Relaxed surfaces of Li2GaGe (P-3m1)

Miller indices refer to the conventional cell with roughly a = 4.2 Å, c = 8.0 Å. A slab's termination, or an adsorbate's site, needn't be the most stable one. Unless it was free, the lattice is the bulk crystal's, which may come from another functional.

A (0001) slab (4 Ga, 4 Ge and 8 Li atoms), relaxed in PBEsol:
16
Lattice="4.2507 0 0 -2.1254 3.6812 0 0 0 29.1241" pbc="T T F"
Li 0 2.454 7.063
Ge 2.125 1.227 8.126
Ga 0 0 9.063
Li 0 2.454 9.926
Li 2.125 1.227 10.875
Ga 0 0 11.718
Ge 0 2.454 12.642
Li 2.125 1.227 13.769
Li 0 2.454 15.355
Ge 2.125 1.227 16.482
Ga 0 0 17.406
Li 0 2.454 18.249
Li 2.125 1.227 19.198
Ga 0 0 20.061
Ge 0 2.454 20.998
Li 2.125 1.227 22.061

A (01-11) slab (8 Ga, 8 Ge and 16 Li atoms), relaxed in PBEsol:
32
Lattice="4.2507 0 0 -2.1254 9.102 0 0 0 26.7931" pbc="T T F"
Li 0 1.155 6.77
Li 0 6.425 7.482
Ga 2.125 2.602 7.689
Ge 2.125 7.931 8.036
Ge 0 3.801 8.57
Ga 0 9.027 8.826
Li 2.126 5.417 9.167
Li 0 1.315 9.561
Li 2.125 2.855 10.357
Li 2.124 7.875 10.748
Ga 0 4.183 11.154
Ge 2.126 0.414 11.464
Ge 2.126 5.465 11.96
Ga 0.001 1.69 12.226
Li 0 7.027 12.58
Li 2.126 2.998 13.029
Li 0 4.446 13.764
Li 2.126 0.417 14.214
Ga 2.125 5.754 14.568
Ge -0.001 1.979 14.833
Ge 0 7.03 15.329
Ga 2.125 3.261 15.639
Li 2.127 8.672 16.045
Li 0 4.589 16.436
Li 2.125 6.129 17.232
Li 0 2.027 17.626
Ga 0 7.519 17.967
Ge 2.126 3.643 18.223
Ge 2.126 8.615 18.757
Ga 0 4.843 19.104
Li 2.125 1.019 19.311
Li 2.125 6.289 20.023

A (10-11) slab (8 Ga, 8 Ge and 16 Li atoms), relaxed in PBEsol:
32
Lattice="4.2507 0 0 2.1254 9.102 0 0 0 27.0455" pbc="T T F"
Li 4.251 2.477 6.897
Li 2.125 6.506 7.363
Ga 2.125 0.932 7.664
Ge 4.251 4.829 8.073
Ge 2.125 9.045 8.718
Li 4.251 7.344 8.967
Ga 2.125 4.822 9.481
Li 4.251 2.621 9.722
Li 2.125 0.583 10.508
Ga 2.125 7.362 10.7
Li 4.251 5.258 10.916
Ge 2.125 3.125 11.47
Ge 4.251 7.615 12.206
Li 2.125 5.571 12.577
Ga 4.251 3.415 12.92
Li 2.125 1.071 13.295
Li 2.125 8.2 13.75
Ga 4.251 5.856 14.126
Li 2.125 3.7 14.469
Ge 4.251 1.656 14.839
Ge 2.125 6.145 15.576
Li 4.251 4.013 16.13
Ga 2.125 1.909 16.345
Li 2.125 8.688 16.538
Li 4.251 6.65 17.323
Ga 2.125 4.449 17.564
Li 4.251 1.927 18.079
Ge 2.125 0.226 18.327
Ge 4.251 4.442 18.972
Ga 2.125 8.339 19.382
Li 2.125 2.764 19.683
Li 4.251 6.793 20.149

A (01-12) slab (8 Ga, 8 Ge and 16 Li atoms), relaxed in PBEsol:
32
Lattice="4.2507 0 0 0 11.1131 0 0 0 24.807" pbc="T T F"
Li 0 1.681 6.914
Ga 2.125 3.274 7.37
Ge 0 4.665 7.809
Li 2.125 6.221 7.803
Li 2.125 9.517 8.745
Ge 0 10.988 8.825
Ga 2.125 1.169 9.216
Li 0 2.668 9.552
Li 2.125 4.34 9.821
Ga 0 5.831 10.13
Ge 2.125 7.309 10.403
Li 0 8.979 10.608
Li 0 0.653 11.419
Ge 2.125 2.392 11.591
Ga 0 3.832 11.967
Li 2.125 5.319 12.277
Li 0 6.875 12.53
Ga 2.125 8.363 12.84
Ge 0 9.803 13.216
Li 2.125 0.428 13.388
Li 2.125 3.215 14.199
Ge 0 4.885 14.404
Ga 2.125 6.363 14.677
Li 0 7.854 14.986
Li 2.125 9.526 15.255
Ga 0 11.025 15.591
Ge 2.125 1.206 15.982
Li 0 2.677 16.062
Li 0 5.973 17.004
Ge 2.125 7.53 16.998
Ga 0 8.92 17.436
Li 2.125 10.513 17.893
